Relaxed structures from a DFT study of the aqueous cleavage of the Si-N bond of Si(NH2)2F-NHSiH3 (a cluster model of silicon nitride) by NH3; 3 further explicit waters

They can include metastable forms and fragments. Learned potentials proposed many of the starting structures.

The reactants' complex (1 F, 17 H, 4 N, 3 O and 2 Si atoms, singlet), relaxed in B3LYP-D4 in a continuum of water:
27
pbc="F F F"
N -1.627 1.545 0.708
Si 0.082 1.702 0.713
N 0.622 1.149 2.239
F 0.476 3.271 0.456
N 0.86 0.896 -0.563
Si 1.496 1.502 -2.056
N -1.136 -1.918 -1.806
O 1.57 -2.07 -0.159
O -2.239 -1.296 0.655
O 0.071 -1.717 2.12
H -2.137 1.913 1.514
H -2.11 1.835 -0.144
H -1.481 -2.729 -2.323
H 1.62 1.22 2.442
H 1.018 -0.111 -0.426
H 1.618 0.364 -2.999
H 0.586 2.527 -2.627
H 2.837 2.13 -1.909
H -1.893 -1.546 -0.254
H -0.15 -2.09 -1.591
H -1.166 -1.124 -2.449
H 2.508 -2.096 0.081
H 1.086 -2.017 0.703
H -2.098 -0.32 0.696
H 0.09 1.421 3.067
H -0.803 -1.672 1.657
H 0.299 -0.767 2.254

The products' complex (1 F, 17 H, 4 N, 3 O and 2 Si atoms, singlet), relaxed in B3LYP-D4 in a continuum of water:
27
pbc="F F F"
N -2.509 0.086 -2.176
Si -1.312 0.511 -1.013
N -1.613 1.177 0.564
F -1.092 2.069 -1.699
N 1.126 0.953 1.944
Si 2.506 1.526 1.061
N -1.46 -1.31 -0.227
O 0.302 0.086 -1.338
O 0.826 -1.863 1.749
O 1.829 -2.119 -0.887
H -2.9 0.784 -2.801
H -3.084 -0.75 -2.131
H -1.87 2.16 0.616
H -2.129 0.647 1.263
H 0.205 1.08 1.491
H 3.013 0.482 0.138
H 3.571 1.847 2.044
H 2.226 2.74 0.246
H -1.282 -2.038 -0.926
H 1.063 1.278 2.91
H -0.78 -1.471 0.533
H -2.39 -1.501 0.159
H 0.791 0.775 -1.81
H 0.992 -0.894 1.888
H 1.261 -2.058 0.891
H 1.271 -1.336 -1.122
H 1.437 -2.861 -1.37

An intermediate (1 F, 17 H, 4 N, 3 O and 2 Si atoms, singlet), relaxed in B3LYP-D4 in a continuum of water:
27
pbc="F F F"
N -0.723 -1.01 -1.282
Si 0.368 0.04 -0.39
N -0.622 1.606 -1.131
F 1.184 -1.333 0.275
N -0.065 0.557 1.215
Si 0.258 -0.297 2.676
N 4.163 -0.594 -0.853
O -3.381 1.471 -0.013
O -3.031 -1.247 0.239
O 1.724 0.659 -1.126
H -0.384 -1.959 -1.434
H -1.128 -0.667 -2.152
H -0.589 1.63 -2.154
H -0.203 2.485 -0.814
H -3.346 0.49 0.114
H -0.346 0.493 3.785
H 1.705 -0.45 2.98
H -0.346 -1.657 2.724
H 4.156 -1.539 -1.245
H 4.423 -0.691 0.131
H 4.93 -0.094 -1.31
H -4.147 1.622 -0.586
H -2.169 -1.218 -0.275
H -1.618 1.627 -0.851
H -2.777 -1.486 1.144
H -0.621 1.401 1.33
H 2.585 0.161 -0.999

An intermediate (1 F, 17 H, 4 N, 3 O and 2 Si atoms, singlet), relaxed in B3LYP-D4 in a continuum of water:
27
pbc="F F F"
N -0.982 1.687 -0.537
Si -0.424 0.033 -0.835
N -1.031 -0.918 -2.191
F 0.815 0.703 -1.914
N 0.877 -0.6 0.148
Si 2.558 -0.395 -0.116
N -1.108 0.334 2.796
O 0.268 2.589 1.746
O -1.61 -0.665 0.315
O 0.615 -3.169 -2.391
H -1.952 1.795 -0.244
H -0.785 2.361 -1.277
H -1.979 -1.284 -2.119
H -0.896 -0.516 -3.118
H 0.619 -1.2 0.928
H 3.266 -1.08 1.005
H 3.07 -1.008 -1.375
H 3.01 1.023 -0.106
H -1.945 0.593 3.327
H -0.55 -0.322 3.351
H -1.38 -0.111 1.867
H -0.124 2.297 0.862
H 1.221 2.428 1.664
H -0.543 1.188 2.585
H -2.535 -0.545 0.058
H 1.495 -2.858 -2.133
H 0.03 -2.36 -2.297

An intermediate (1 F, 17 H, 4 N, 3 O and 2 Si atoms, singlet), relaxed in B3LYP-D4 in a continuum of water:
27
pbc="F F F"
N -0.479 -1.665 -0.201
Si -0.18 -0.011 -0.929
N 1.775 -0.269 -0.712
F 0.04 -0.747 -2.497
N -0.421 0.814 0.676
Si -0.563 2.516 0.902
N -2.121 0.165 -1.418
O 1.69 -0.034 2.463
O 1.382 -2.641 1.506
O 0.128 1.559 -1.643
H -0.64 -2.378 -0.914
H -1.297 -1.695 0.412
H 2.301 0.348 -1.334
H 2.094 -0.076 0.242
H 0.675 -2.301 0.849
H -1.604 3.202 0.084
H -0.946 2.744 2.327
H 0.72 3.229 0.679
H -2.343 1.116 -1.724
H -2.747 -0.05 -0.637
H -2.374 -0.463 -2.185
H 1.642 -0.999 2.271
H 0.966 0.335 1.898
H 2.059 -1.228 -0.929
H 0.917 -3.273 2.075
H -1.019 0.291 1.317
H 0.345 1.51 -2.582

An intermediate (1 F, 17 H, 4 N, 3 O and 2 Si atoms, singlet), relaxed in B3LYP-D4 in a continuum of water:
27
pbc="F F F"
N -1.378 -0.75 0.498
Si 0.16 -0.579 -0.701
N -0.687 0.754 -1.558
F 0.848 -1.875 0.218
N 0.993 0.64 0.583
Si 2.345 0.04 1.587
N -0.687 -2.001 -1.807
O -1.067 1.407 2.168
O -1.373 2.997 0.035
O 1.526 -0.523 -1.755
H -1.399 -1.663 0.96
H -2.279 -0.643 0.021
H -1.643 0.548 -1.851
H -0.189 1.064 -2.393
H 0.243 1.021 1.251
H 2.976 1.225 2.219
H 3.347 -0.651 0.753
H 1.796 -0.837 2.639
H -1.703 -1.925 -1.912
H -0.496 -2.94 -1.445
H -0.295 -1.965 -2.752
H -0.819 1.517 3.096
H -1.36 -0.019 1.257
H -1.108 2.26 -0.58
H -1.294 2.555 0.925
H 1.297 1.456 0.041
H 2.245 -1.115 -1.497

An intermediate (1 F, 17 H, 4 N, 3 O and 2 Si atoms, singlet), relaxed in B3LYP-D4 in a continuum of water:
27
pbc="F F F"
N -0.331 -1.565 -0.206
Si 0.078 0.079 -0.885
N -1.501 0.769 -0.318
F 1.622 -0.554 -1.428
N 1.026 0.56 0.834
Si 2.775 0.189 0.949
N -0.63 -0.406 -2.697
O -0.694 -1.499 2.526
O -1.867 1.09 2.358
O 0.542 1.649 -1.513
H 0.323 -2.294 -0.491
H -1.259 -1.897 -0.47
H -2.294 0.141 -0.462
H -1.741 1.647 -0.78
H 0.536 0.094 1.607
H 3.234 0.656 2.282
H 3.506 0.934 -0.093
H 2.962 -1.271 0.865
H -0.861 0.429 -3.241
H -1.473 -0.986 -2.663
H 0.065 -0.929 -3.238
H -1.21 -0.67 2.615
H -0.56 -1.588 1.529
H -2.823 1.193 2.475
H -1.73 1.016 1.35
H 0.866 1.563 0.976
H 1.436 1.649 -1.879
